Relaxed point defects in Sn3Si4Ge19 (C2)

Each is one defect in a periodic cell, named by the atoms that it adds and removes. Nearby atoms may have rearranged, and its site needn't be the most stable one. Unless it was free, the lattice is the bulk crystal's, which may come from another functional.

One interstitial Si atom (Ge57Si13Sn9, charge +4), relaxed in r2SCAN+rVV10:
79
Lattice="6.3864 -8.5715 0.0005 6.3864 8.5715 0.0005 -1.2764 0 16.6083" pbc="T T T"
Ge 8.399 -4.343 0.644
Ge 2.039 -1.48 0.646
Ge 8.44 1.37 0.656
Si 10.224 -2.896 1.244
Si 3.825 0.041 1.236
Si 10.249 2.852 1.229
Ge 5.711 -1.254 1.939
Ge 5.719 -7.06 1.979
Ge 5.704 4.335 1.961
Ge 7.675 -5.711 2.529
Ge 7.707 0.008 2.541
Ge 7.689 5.637 2.495
Ge 3.298 -4.237 3.043
Ge 9.621 -1.407 3.034
Ge 3.278 1.54 3.063
Si 5.082 -2.761 3.68
Si 11.496 -0.068 3.694
Si 5.19 2.828 3.776
Ge 6.908 -4.184 4.273
Ge 6.874 6.995 4.329
Ge 7.055 1.407 4.423
Sn 2.503 -0.053 4.998
Sn 8.976 -2.849 5.111
Sn 9.139 2.879 5.142
Ge 4.607 -1.556 5.713
Ge 4.551 4.102 5.684
Ge 11.089 1.026 5.813
Ge 6.267 -5.305 6.331
Ge 6.349 5.647 6.326
Ge 6.376 0.035 6.35
Si 0.662 1.119 6.676
Ge 8.229 -1.357 7.098
Ge 8.327 4.404 7.102
Ge 2.962 0.878 7.58
Ge 3.824 -2.753 7.692
Ge 10.172 -0.088 7.784
Ge 4.154 3.023 7.823
Ge 5.946 1.441 8.348
Ge 5.594 6.907 8.329
Ge 5.67 -4.195 8.414
Ge 7.623 -2.826 8.923
Ge 7.753 2.925 8.933
Ge 0.889 -0.028 8.97
Ge 3.2 -1.119 9.389
Ge 9.626 1.513 9.556
Ge 3.169 4.398 9.572
Ge 5.097 -5.686 10.28
Ge 5.199 0.089 10.274
Ge 5.111 5.651 10.36
Ge 6.908 -1.569 10.882
Ge 0.493 1.344 10.932
Ge 6.966 4.151 10.892
Sn 2.505 -2.777 11.493
Sn 8.885 0.003 11.528
Sn 2.527 2.835 11.525
Ge 4.573 -4.25 12.188
Ge 4.6 1.45 12.228
Ge 4.552 7.137 12.231
Si 6.396 -2.836 12.842
Si -0.036 0.018 12.864
Si 6.432 2.874 12.865
Ge 8.244 -4.216 13.524
Ge 1.868 -1.31 13.529
Ge 8.256 1.49 13.567
Ge 3.799 -5.682 14.045
Ge 3.837 0.024 14.055
Ge 3.818 5.706 14.058
Ge 5.775 -7.002 14.612
Ge 5.796 -1.316 14.608
Ge 5.795 4.408 14.607
Si 1.291 -2.847 15.332
Si 1.273 2.88 15.333
Si 7.68 -0.013 15.361
Ge 3.093 -4.32 15.936
Ge 9.473 -1.51 15.949
Ge 3.075 1.394 15.917
Sn 5.116 -2.829 16.595
Sn 5.133 2.838 16.58
Sn 5.109 8.56 16.588

One interstitial Si atom (Ge57Si13Sn9, charge -2), loosely relaxed in r2SCAN+rVV10:
79
Lattice="6.3864 -8.5715 0.0005 6.3864 8.5715 0.0005 -1.2764 0 16.6083" pbc="T T T"
Ge 1.985 -1.563 0.554
Ge 8.382 -4.403 0.658
Ge 8.377 1.3 0.665
Si 3.772 -0.095 1.204
Si 10.16 2.832 1.246
Si 10.167 -2.916 1.311
Ge 5.652 -7.067 1.952
Ge 5.662 -1.384 1.985
Ge 5.661 4.321 1.961
Ge 7.649 5.678 2.439
Ge 7.622 -5.753 2.548
Ge 7.626 -0.042 2.569
Ge 3.142 1.356 3.013
Ge 3.149 -4.296 3.081
Ge 9.565 -1.418 3.095
Si 5.03 2.691 3.606
Si 5.015 -2.91 3.742
Si 11.4 0.013 3.718
Ge 6.857 7.136 4.216
Ge 6.86 -4.328 4.4
Ge 6.921 1.442 4.374
Sn 8.895 -2.882 5.142
Sn 2.462 -0.035 5.132
Sn 8.781 3.096 5.324
Ge 4.438 3.931 5.507
Ge 10.795 1.403 5.588
Ge 4.437 -1.619 5.696
Ge 6.145 5.602 5.942
Ge 6.275 -5.742 6.34
Ge 6.146 0.045 6.252
Ge 8.039 -1.209 6.999
Ge 1.841 1.549 7.142
Ge 10.033 0.106 7.479
Ge 7.885 4.949 7.619
Si 4.801 6.66 7.586
Ge 3.833 -2.792 7.744
Ge 3.859 2.89 7.656
Ge 5.721 -4.321 8.292
Ge 5.72 1.395 8.3
Ge 7.618 -2.792 8.831
Ge 7.595 2.871 8.931
Ge 3.579 4.986 8.924
Ge 6.636 6.678 9.003
Ge 1.447 0.151 9.115
Ge 9.615 1.524 9.441
Ge 3.41 -1.212 9.577
Ge 5.172 -5.751 10.242
Ge 5.309 0.033 10.333
Ge 5.272 5.566 10.664
Ge 7.02 -1.631 10.889
Ge 0.659 1.421 11.014
Ge 7.013 3.915 11.072
Sn 2.678 3.111 11.253
Sn 2.542 -2.875 11.44
Sn 8.993 -0.043 11.46
Ge 4.577 -4.325 12.176
Ge 4.522 1.435 12.204
Ge 4.59 7.123 12.382
Si 6.438 -2.923 12.841
Si 0.051 0.009 12.864
Si 6.416 2.685 12.979
Ge 8.302 -4.303 13.505
Ge 1.882 -1.415 13.495
Ge 8.304 1.357 13.576
Ge 3.83 -5.749 14.033
Ge 3.833 -0.044 14.015
Ge 3.795 5.674 14.159
Ge 5.796 -7.066 14.625
Ge 5.792 -1.39 14.593
Ge 5.785 4.32 14.622
Si 1.279 -2.914 15.279
Si 1.297 2.825 15.337
Si 7.676 -0.094 15.383
Ge 3.065 -4.4 15.925
Ge 3.072 1.293 15.92
Ge 9.454 -1.565 16.038
Sn 5.087 -2.899 16.594
Sn 11.47 -0.024 16.593
Sn 5.085 2.798 16.597

One interstitial Si atom (Ge57Si13Sn9, charge -4), loosely relaxed in r2SCAN+rVV10:
79
Lattice="6.3864 -8.5715 0.0005 6.3864 8.5715 0.0005 -1.2764 0 16.6083" pbc="T T T"
Sn 12.71 -0.002 0.048
Sn 6.35 2.827 0.111
Ge 8.495 -4.522 0.377
Ge 8.491 1.403 0.642
Ge 1.92 -1.547 0.717
Si 9.861 -2.689 1.258
Si 3.596 0.081 1.264
Si 10.232 2.924 1.268
Si 7.459 -1.729 1.872
Ge 5.708 -6.983 2.039
Ge 5.487 4.464 1.979
Ge 7.619 -5.551 2.388
Ge 5.282 -0.947 2.546
Ge 7.584 5.63 2.612
Ge 8.394 0.419 2.856
Ge 3.038 1.581 3.107
Ge 3.092 -4.399 3.193
Ge 10.099 -1.262 3.262
Ge 7.093 -3.496 3.555
Si 5.022 2.834 3.723
Si 4.8 -2.862 3.893
Si 11.823 0.142 3.967
Ge 6.296 0.805 4.045
Ge 7.081 7.088 4.51
Sn 9.075 -2.828 5.108
Sn 8.743 2.447 5.068
Sn 2.673 0.002 5.209
Ge 4.612 4.076 5.746
Ge 11.099 1.468 5.817
Ge 4.522 -1.697 5.946
Ge 6.516 -5.437 6.166
Ge 6.344 -0.097 6.348
Ge 6.424 5.653 6.408
Ge 8.351 4.254 7.048
Ge 8.356 -1.292 7.075
Ge 1.825 1.577 7.119
Ge 10.351 0.033 7.676
Ge 3.895 2.78 7.689
Ge 3.834 -2.973 7.867
Ge 5.816 -4.356 8.291
Ge 5.789 1.342 8.298
Ge 5.782 7.083 8.318
Ge 7.664 -2.841 8.863
Ge 1.276 -0.014 8.908
Ge 7.653 2.823 8.913
Ge 3.245 4.37 9.433
Ge 9.641 1.517 9.5
Ge 3.217 -1.35 9.571
Ge 5.187 -5.734 10.245
Ge 5.155 5.67 10.236
Ge 5.174 -0.046 10.251
Ge 6.993 -1.593 10.835
Ge 0.558 1.242 10.879
Ge 6.932 4.097 10.872
Sn 2.572 2.828 11.417
Sn 2.523 -2.898 11.539
Sn 8.954 -0.009 11.49
Ge 4.605 -4.33 12.194
Ge 4.585 1.365 12.191
Ge 4.567 7.052 12.2
Si 6.454 -2.899 12.767
Si -0.014 -0.061 12.812
Si 6.385 2.837 12.844
Ge 8.306 -4.278 13.456
Ge 8.276 1.497 13.502
Ge 1.841 -1.412 13.56
Ge 3.855 -0.088 14.03
Ge 3.842 -5.702 14.073
Ge 3.827 5.691 14.102
Ge 5.854 -1.375 14.5
Ge 5.774 -7.129 14.592
Ge 5.775 4.315 14.672
Si 1.362 2.698 15.163
Si 7.653 0.024 15.298
Si 1.244 -2.866 15.386
Ge 3.125 1.261 15.925
Ge 3.093 -4.305 15.958
Ge 9.405 -1.476 15.954
Sn 5.211 -2.926 16.459

One interstitial Si atom (Ge57Si13Sn9, charge +1, atomic moments summing to 0.6 μB), relaxed in r2SCAN+rVV10:
79
Lattice="6.3864 -8.5715 0.0005 6.3864 8.5715 0.0005 -1.2764 0 16.6083" pbc="T T T"
Ge 8.388 -4.333 0.65
Ge 8.386 1.378 0.63
Ge 1.998 -1.48 0.673
Si 10.19 -2.835 1.247
Si 3.813 0.012 1.244
Si 10.19 2.868 1.241
Ge 5.677 -7.037 1.98
Ge 5.685 -1.318 1.975
Ge 5.68 4.4 1.969
Ge 7.64 -5.689 2.532
Ge 7.651 0.022 2.516
Ge 7.648 5.722 2.545
Ge 3.232 1.538 3.022
Ge 3.205 -4.229 3.056
Ge 9.594 -1.345 3.054
Si 5.094 -2.887 3.706
Si 11.447 0.023 3.758
Si 5.089 2.895 3.752
Ge 6.922 1.458 4.345
Ge 6.905 -4.301 4.4
Ge 6.849 7.119 4.382
Sn 2.475 0.059 5.012
Sn 8.933 -2.825 5.089
Sn 8.964 2.876 5.115
Ge 4.538 -1.576 5.668
Ge 10.929 1.286 5.737
Ge 4.537 4.185 5.702
Ge 6.329 -5.707 6.347
Ge 6.394 0.041 6.281
Ge 6.312 5.749 6.35
Ge 8.267 -1.306 7.095
Si 1.862 1.574 7.071
Ge 8.245 4.444 7.067
Ge 3.829 0.056 7.646
Ge 3.843 -2.871 7.728
Ge 10.232 0.025 7.704
Ge 3.814 2.958 7.682
Ge 5.736 -4.32 8.299
Ge 5.812 1.5 8.325
Ge 5.706 7.12 8.308
Ge 7.588 -2.826 8.889
Ge 1.174 0.048 8.9
Ge 7.696 2.963 8.917
Ge 9.6 1.559 9.5
Ge 3.175 4.455 9.515
Ge 3.144 -1.387 9.645
Ge 5.127 -5.698 10.246
Ge 5.156 0.025 10.304
Ge 5.121 5.738 10.261
Ge 6.931 -1.578 10.872
Ge 0.524 1.315 10.882
Ge 6.877 4.143 10.886
Sn 8.897 0.024 11.476
Sn 2.511 2.886 11.484
Sn 2.469 -2.929 11.629
Ge 4.578 -4.318 12.214
Ge 4.538 1.437 12.226
Ge 4.549 7.151 12.196
Si 6.382 -2.851 12.835
Si -0.016 0.017 12.83
Si 6.372 2.859 12.845
Ge 8.239 -4.22 13.531
Ge 8.242 1.496 13.519
Ge 1.83 -1.338 13.571
Ge 3.805 5.731 14.038
Ge 3.811 -5.714 14.061
Ge 3.799 0.009 14.056
Ge 5.777 -7.041 14.616
Ge 5.771 -1.322 14.596
Ge 5.767 4.399 14.601
Si 7.65 0.01 15.325
Si 1.268 2.867 15.345
Si 1.251 -2.844 15.36
Ge 3.064 -4.335 15.934
Ge 9.451 -1.484 15.929
Ge 3.065 1.368 15.938
Sn 5.091 -2.842 16.589
Sn 11.474 0.007 16.603
Sn 5.085 2.872 16.589

One interstitial Si atom (Ge57Si13Sn9, charge +3, atomic moments summing to 0.6 μB), loosely relaxed in r2SCAN+rVV10:
79
Lattice="6.3864 -8.5715 0.0005 6.3864 8.5715 0.0005 -1.2764 0 16.6083" pbc="T T T"
Ge 8.397 -4.34 0.643
Ge 2.038 -1.499 0.657
Ge 8.429 1.368 0.656
Si 10.22 -2.884 1.245
Si 3.825 0.027 1.233
Si 10.245 2.846 1.234
Ge 5.71 -1.269 1.948
Ge 5.721 -7.065 1.976
Ge 5.695 4.334 1.96
Ge 7.674 -5.708 2.528
Ge 7.693 0.015 2.545
Ge 7.686 5.623 2.497
Ge 9.615 -1.391 3.034
Ge 3.275 1.542 3.044
Ge 3.292 -4.252 3.051
Si 5.085 -2.782 3.693
Si 11.494 -0.06 3.705
Si 5.17 2.845 3.78
Ge 6.917 -4.194 4.287
Ge 6.872 6.997 4.316
Ge 7.035 1.422 4.423
Sn 2.495 -0.052 4.952
Sn 8.973 -2.829 5.112
Sn 9.136 2.861 5.15
Ge 4.582 -1.543 5.7
Ge 4.557 4.135 5.696
Ge 11.123 1.061 5.812
Ge 6.355 0.048 6.347
Ge 6.363 5.668 6.33
Ge 6.316 -5.308 6.361
Si 0.735 1.13 6.683
Ge 8.226 -1.328 7.099
Ge 8.33 4.404 7.1
Ge 3.115 0.798 7.558
Ge 3.822 -2.742 7.694
Ge 10.195 -0.074 7.772
Ge 4.071 3.037 7.803
Ge 5.904 1.466 8.345
Ge 5.625 6.938 8.331
Ge 5.671 -4.18 8.416
Ge 7.617 -2.797 8.93
Ge 0.959 -0.014 8.942
Ge 7.74 2.927 8.935
Ge 3.174 -1.197 9.473
Ge 9.627 1.527 9.539
Ge 3.159 4.425 9.573
Ge 5.103 -5.676 10.282
Ge 5.168 0.082 10.265
Ge 5.117 5.656 10.345
Ge 6.904 -1.546 10.889
Ge 0.498 1.345 10.906
Ge 6.951 4.137 10.9
Sn 2.5 -2.809 11.514
Sn 8.896 0.014 11.52
Sn 2.519 2.848 11.52
Ge 4.562 -4.262 12.209
Ge 4.581 1.443 12.223
Ge 4.554 7.136 12.222
Si 6.389 -2.837 12.84
Si -0.022 0.013 12.844
Si 6.415 2.861 12.862
Ge 8.242 -4.212 13.528
Ge 1.857 -1.331 13.538
Ge 8.255 1.49 13.562
Ge 3.824 0.011 14.048
Ge 3.81 -5.697 14.051
Ge 3.819 5.709 14.056
Ge 5.782 -7.026 14.609
Ge 5.792 -1.316 14.607
Ge 5.791 4.397 14.61
Si 1.286 -2.852 15.338
Si 1.271 2.874 15.334
Si 7.677 -0.01 15.358
Ge 3.091 -4.333 15.938
Ge 9.474 -1.506 15.945
Ge 3.072 1.38 15.914
Sn 5.11 -2.832 16.593
Sn 5.119 2.834 16.579
Sn 5.118 8.552 16.591

One interstitial Si atom (Ge57Si13Sn9, charge -1, atomic moments summing to 0.6 μB), loosely relaxed in r2SCAN+rVV10:
79
Lattice="6.3864 -8.5715 0.0005 6.3864 8.5715 0.0005 -1.2764 0 16.6083" pbc="T T T"
Ge 1.98 -1.54 0.559
Ge 8.384 -4.389 0.66
Ge 8.375 1.315 0.675
Si 3.773 -0.08 1.205
Si 10.171 -2.899 1.304
Si 10.143 2.857 1.262
Ge 5.637 -7.038 1.956
Ge 5.664 -1.359 1.995
Ge 5.659 4.335 1.958
Ge 7.617 5.724 2.449
Ge 7.615 -5.737 2.546
Ge 7.631 -0.016 2.586
Ge 3.136 1.375 3.004
Ge 3.139 -4.22 3.082
Ge 9.566 -1.401 3.099
Si 5.013 2.718 3.606
Si 11.374 0.058 3.729
Si 5.028 -2.88 3.757
Ge 6.84 7.187 4.235
Ge 6.858 -4.318 4.4
Ge 6.87 1.444 4.403
Sn 8.89 -2.866 5.145
Sn 2.477 -0.019 5.122
Sn 8.788 3.06 5.248
Ge 4.42 3.932 5.521
Ge 10.81 1.418 5.65
Ge 4.44 -1.608 5.71
Ge 6.094 5.646 5.947
Ge 6.142 0.047 6.287
Ge 6.293 -5.716 6.354
Ge 8.042 -1.206 7.013
Ge 1.848 1.551 7.125
Ge 7.998 4.745 7.399
Ge 10.033 0.109 7.52
Si 4.744 6.635 7.603
Ge 3.858 -2.811 7.746
Ge 3.857 2.881 7.664
Ge 5.737 -4.323 8.315
Ge 5.709 1.387 8.325
Ge 7.612 -2.782 8.849
Ge 7.604 2.834 8.935
Ge 6.664 6.602 8.905
Ge 3.543 4.947 8.952
Ge 1.444 0.105 9.057
Ge 9.62 1.515 9.477
Ge 3.401 -1.24 9.572
Ge 5.174 -5.759 10.255
Ge 5.29 0.016 10.345
Ge 5.297 5.516 10.626
Ge 7.016 -1.625 10.904
Ge 0.644 1.365 10.973
Ge 7.038 3.893 11.064
Sn 2.664 3.077 11.239
Sn 2.544 -2.885 11.449
Sn 9.001 -0.056 11.485
Ge 4.583 -4.329 12.192
Ge 4.518 1.431 12.207
Ge 4.626 7.11 12.342
Si 6.439 -2.922 12.85
Si 0.062 0.005 12.865
Si 6.425 2.67 12.973
Ge 8.3 -4.315 13.492
Ge 1.89 -1.416 13.502
Ge 8.314 1.354 13.592
Ge 3.835 -0.04 14.024
Ge 3.828 -5.742 14.053
Ge 3.808 5.663 14.125
Ge 5.798 -7.059 14.624
Ge 5.798 -1.381 14.6
Ge 5.793 4.314 14.613
Si 1.272 -2.905 15.285
Si 1.297 2.832 15.34
Si 7.682 -0.091 15.396
Ge 3.062 -4.376 15.941
Ge 3.072 1.303 15.923
Ge 9.467 -1.568 16.015
Sn 5.092 -2.88 16.606
Sn 11.461 -0.007 16.596
Sn 5.084 2.808 16.596

One interstitial Si atom (Ge57Si13Sn9, charge -3, atomic moments summing to 0.3 μB), loosely relaxed in r2SCAN+rVV10:
79
Lattice="6.3864 -8.5715 0.0005 6.3864 8.5715 0.0005 -1.2764 0 16.6083" pbc="T T T"
Sn 12.75 0.018 0.021
Sn 6.427 2.807 0.032
Ge 8.579 -4.449 0.486
Ge 8.593 1.457 0.541
Ge 1.937 -1.532 0.713
Si 10.268 -2.851 1.246
Si 3.55 0.126 1.324
Si 10.298 2.943 1.294
Si 6.897 -1.822 1.908
Ge 5.753 -6.994 2.031
Ge 5.711 4.352 2.005
Ge 8.144 0.042 2.429
Ge 7.601 -5.495 2.451
Ge 7.668 5.662 2.631
Ge 5.016 -0.855 2.852
Ge 10.02 -1.287 3.122
Ge 3.019 1.646 3.141
Ge 3.087 -4.438 3.228
Ge 6.981 -3.506 3.655
Si 5.044 2.814 3.746
Si 11.747 0.095 3.9
Si 4.704 -2.89 4.04
Ge 6.511 0.92 4.143
Ge 7.061 7.111 4.507
Sn 9.056 -2.787 5.047
Sn 8.666 2.491 5.125
Sn 2.639 0.05 5.234
Ge 4.581 4.105 5.723
Ge 11.008 1.405 5.775
Ge 4.445 -1.676 6.042
Ge 6.42 -5.469 6.128
Ge 6.325 -0.135 6.381
Ge 6.395 5.666 6.395
Ge 8.337 -1.334 7.089
Ge 1.763 1.615 7.132
Ge 8.31 4.271 7.061
Ge 10.309 0.014 7.667
Ge 3.856 2.8 7.668
Ge 3.8 -2.978 7.934
Ge 5.772 -4.399 8.277
Ge 5.755 1.356 8.285
Ge 5.77 7.101 8.305
Ge 7.641 -2.899 8.843
Ge 1.259 0.001 8.908
Ge 7.634 2.818 8.901
Ge 3.246 4.372 9.444
Ge 9.639 1.525 9.479
Ge 3.174 -1.346 9.614
Ge 5.159 -0.05 10.239
Ge 5.166 5.682 10.226
Ge 5.178 -5.73 10.258
Ge 6.993 -1.6 10.789
Ge 0.557 1.254 10.882
Ge 6.936 4.097 10.861
Sn 2.581 2.821 11.422
Sn 8.967 -0.022 11.451
Sn 2.52 -2.905 11.569
Ge 4.614 -4.321 12.203
Ge 4.604 1.371 12.193
Ge 4.609 7.085 12.179
Si 6.481 -2.89 12.731
Si 0.024 -0.027 12.837
Si 6.422 2.83 12.832
Ge 8.332 -4.269 13.458
Ge 8.33 1.496 13.472
Ge 1.864 -1.401 13.578
Ge 3.866 -0.064 14.041
Ge 3.877 5.691 14.042
Ge 3.877 -5.692 14.084
Ge 5.915 -1.304 14.434
Ge 5.833 -7.077 14.616
Ge 5.827 4.334 14.635
Si 1.424 2.754 15.231
Si 7.751 0.02 15.266
Si 1.289 -2.855 15.403
Ge 9.493 -1.505 15.915
Ge 3.155 -4.285 15.976
Ge 3.154 1.253 15.974
Sn 5.339 -2.933 16.317

Ge in place of one Si atom (Ge58Si11Sn9, charge -2), loosely relaxed in r2SCAN+rVV10:
78
Lattice="6.3864 -8.5715 0.0005 6.3864 8.5715 0.0005 -1.2764 0 16.6083" pbc="T T T"
Sn 6.354 2.809 0.009
Sn 6.332 -8.508 0.129
Ge 8.374 1.249 0.63
Ge 8.413 -4.391 0.704
Ge 1.985 -1.493 0.676
Ge 9.271 3.528 0.892
Si 10.218 -2.871 1.278
Si 3.806 -0.008 1.263
Ge 5.391 -6.85 1.976
Ge 5.688 -1.351 2.001
Ge 5.716 4.374 2.014
Ge 7.593 -5.812 2.538
Ge 7.673 -0.049 2.57
Ge 7.671 5.734 2.617
Ge 3.268 -4.195 3.146
Ge 9.656 -1.375 3.109
Ge 3.233 1.491 3.074
Si 11.513 0.056 3.743
Si 5.136 -2.858 3.808
Si 5.101 2.857 3.786
Ge 6.956 -4.323 4.386
Ge 6.932 1.409 4.398
Ge 6.871 7.154 4.433
Sn 8.99 -2.88 5.12
Sn 2.571 -0.005 5.108
Sn 8.981 2.845 5.134
Ge 4.575 -1.556 5.746
Ge 10.959 1.267 5.748
Ge 4.586 4.128 5.769
Ge 6.357 -5.708 6.342
Ge 6.365 0.011 6.359
Ge 6.362 5.715 6.376
Ge 8.293 -1.316 7.09
Ge 1.9 1.548 7.1
Ge 8.285 4.401 7.11
Ge 3.876 -2.839 7.704
Ge 10.267 -0.001 7.711
Ge 3.876 2.86 7.727
Ge 5.757 -4.306 8.275
Ge 5.759 1.396 8.314
Ge 5.749 7.098 8.324
Ge 7.634 -2.842 8.89
Ge 1.242 0.01 8.897
Ge 7.636 2.868 8.903
Ge 3.214 -1.311 9.505
Ge 9.601 1.534 9.499
Ge 3.215 4.406 9.511
Ge 5.143 -5.702 10.201
Ge 5.15 -0.005 10.257
Ge 5.148 5.71 10.268
Ge 0.53 1.304 10.848
Ge 6.941 -1.578 10.863
Ge 6.943 4.134 10.871
Sn 2.528 -2.852 11.492
Sn 8.922 0 11.498
Sn 2.527 2.859 11.493
Ge 4.574 -4.32 12.15
Ge 4.578 1.411 12.199
Ge 4.575 7.118 12.211
Si 6.391 -2.881 12.809
Si -0.006 0.029 12.812
Si 6.402 2.856 12.833
Ge 8.253 -4.236 13.543
Ge 1.833 -1.338 13.497
Ge 8.262 1.49 13.535
Ge 3.848 -5.711 14.013
Ge 3.808 0 14.041
Ge 3.842 5.695 14.065
Ge 5.758 -7.085 14.644
Ge 5.794 -1.342 14.569
Ge 5.8 4.35 14.635
Si 1.281 -2.822 15.324
Si 7.678 -0.052 15.309
Si 1.242 2.841 15.347
Ge 3.161 -4.252 15.813
Ge 3.034 1.345 15.936
Ge 9.496 -1.512 15.95
Sn 5.164 -2.837 16.605

One interstitial Ge atom (Ge115Si24Sn18, charge +2), relaxed in r2SCAN+rVV10:
157
Lattice="12.7727 5.7143 0.0009 -6.3864 14.2858 -0.0005 5.1099 -2.8572 16.6088" pbc="T T T"
Sn -0.001 0.025 -0.001
Sn 6.37 2.876 0.001
Sn 6.391 8.571 0
Sn 0.01 11.443 0
Ge 8.43 12.718 0.557
Ge -4.348 12.816 0.635
Ge 2.026 4.219 0.668
Ge 8.412 7.079 0.671
Ge 2.017 9.928 0.663
Ge 1.997 15.65 0.654
Si -2.521 8.579 1.245
Si 3.73 17.227 1.223
Si 3.827 5.718 1.265
Si 10.22 8.569 1.261
Si 3.814 11.427 1.267
Si -2.55 14.304 1.269
Ge 5.7 4.383 2.01
Ge -0.666 7.221 2.011
Ge 12.097 7.24 2.012
Ge 5.673 10.075 2.001
Ge -0.659 12.976 1.989
Ge 5.607 15.881 1.96
Ge 1.287 2.869 2.564
Ge 7.654 5.737 2.568
Ge 1.291 8.58 2.563
Ge 7.667 11.379 2.569
Ge 1.294 14.319 2.573
Ge 7.685 14.303 2.568
Ge 7.671 17.223 2.565
Ge 3.239 1.491 3.083
Ge 9.606 4.367 3.098
Ge 3.234 7.191 3.084
Ge 9.654 10.039 3.091
Ge -3.036 10.142 3.136
Ge 3.221 12.899 3.083
Si 5.097 2.865 3.786
Si -1.272 5.708 3.787
Si 11.476 5.729 3.787
Si 5.091 8.565 3.795
Si -1.166 11.513 3.834
Si 5.065 14.289 3.804
Ge 0.549 4.269 4.422
Ge 6.915 7.133 4.427
Ge 0.579 9.977 4.433
Ge 0.532 15.712 4.426
Ge 6.913 18.587 4.451
Ge 6.895 12.763 4.552
Sn 2.593 0.022 5.133
Sn 8.961 2.871 5.133
Sn 2.586 5.722 5.134
Sn 8.962 8.571 5.133
Sn 2.601 11.442 5.157
Sn 9.026 14.294 5.244
Ge 4.563 4.144 5.749
Ge -1.772 6.968 5.769
Ge 10.947 7.003 5.758
Ge 4.545 9.825 5.766
Ge -1.812 12.743 5.784
Ge 4.557 15.583 5.771
Ge 6.349 5.714 6.364
Ge -0.013 8.578 6.377
Ge 12.738 8.573 6.359
Ge -0.022 14.312 6.38
Ge 6.341 17.157 6.374
Ge 6.324 11.344 6.495
Ge 1.899 1.562 7.114
Ge 8.286 4.418 7.115
Ge 1.906 7.259 7.121
Ge 8.316 10.098 7.138
Ge 1.895 12.987 7.124
Ge 8.272 15.883 7.162
Ge 3.876 2.876 7.717
Ge 10.257 5.73 7.725
Ge 3.87 8.567 7.746
Ge 10.27 11.435 7.742
Ge -2.495 11.452 7.741
Ge 3.868 14.295 7.734
Ge 5.755 1.414 8.317
Ge 12.135 4.264 8.316
Ge 5.755 7.101 8.312
Ge -0.626 9.966 8.314
Ge 12.145 9.956 8.309
Ge 5.743 12.837 8.356
Ge 7.634 2.878 8.901
Ge 1.243 5.716 8.898
Ge 14.02 5.729 8.893
Ge 7.634 8.563 8.915
Ge 1.246 11.443 8.907
Ge 7.633 14.298 8.92
Ge 3.225 -1.287 9.516
Ge 9.603 1.559 9.512
Ge 3.225 4.418 9.499
Ge 9.611 7.261 9.519
Ge 3.219 10.128 9.513
Ge 9.611 12.987 9.515
Ge 5.16 0.013 10.256
Ge 11.536 2.86 10.252
Ge 5.156 5.713 10.26
Ge -1.232 8.577 10.258
Ge 11.54 8.569 10.254
Ge 5.145 11.425 10.284
Ge 6.939 4.14 10.869
Ge 0.556 7 10.855
Ge 13.325 6.997 10.86
Ge 6.939 9.851 10.869
Ge 0.553 12.719 10.867
Ge 6.935 15.578 10.876
Sn 2.54 2.855 11.46
Sn 8.918 5.712 11.489
Sn 2.534 8.573 11.486
Sn 8.915 11.431 11.485
Sn 2.533 14.294 11.488
Sn 8.916 17.156 11.484
Ge 4.584 1.422 12.194
Ge 10.958 4.263 12.19
Ge 4.58 7.133 12.193
Ge 10.963 9.989 12.186
Ge 4.575 12.852 12.207
Ge 10.965 15.716 12.186
Si 6.404 2.859 12.832
Si 12.778 5.703 12.812
Si 6.399 8.572 12.833
Si 0.016 11.433 12.828
Si 12.788 11.425 12.813
Si 6.396 14.292 12.837
Ge 8.265 1.49 13.529
Ge 1.888 4.348 13.492
Ge 14.644 4.353 13.522
Ge 8.256 7.195 13.524
Ge 1.881 10.065 13.517
Ge 8.259 12.918 13.521
Ge 3.836 -0.001 14.033
Ge 10.217 2.864 14.049
Ge 3.837 5.718 14.044
Ge 10.21 8.572 14.029
Ge 10.202 14.308 14.032
Ge 3.824 11.442 14.052
Ge 5.804 -1.332 14.603
Ge 12.181 1.526 14.613
Ge 5.801 4.381 14.607
Ge 12.159 7.21 14.588
Ge 5.787 10.097 14.601
Ge 12.192 12.987 14.558
Si 14.089 8.502 15.239
Si 7.67 0.01 15.344
Si 14.046 2.882 15.338
Si 7.675 5.719 15.346
Si 1.291 8.587 15.333
Si 7.656 11.442 15.337
Ge 3.115 1.342 15.938
Ge 9.476 4.218 15.945
Ge 3.096 7.096 15.923
Ge 9.43 9.903 15.925
Ge 3.081 12.795 15.94
Ge 9.474 15.683 15.915
Sn 11.445 11.438 16.508
Sn 5.121 2.863 16.602
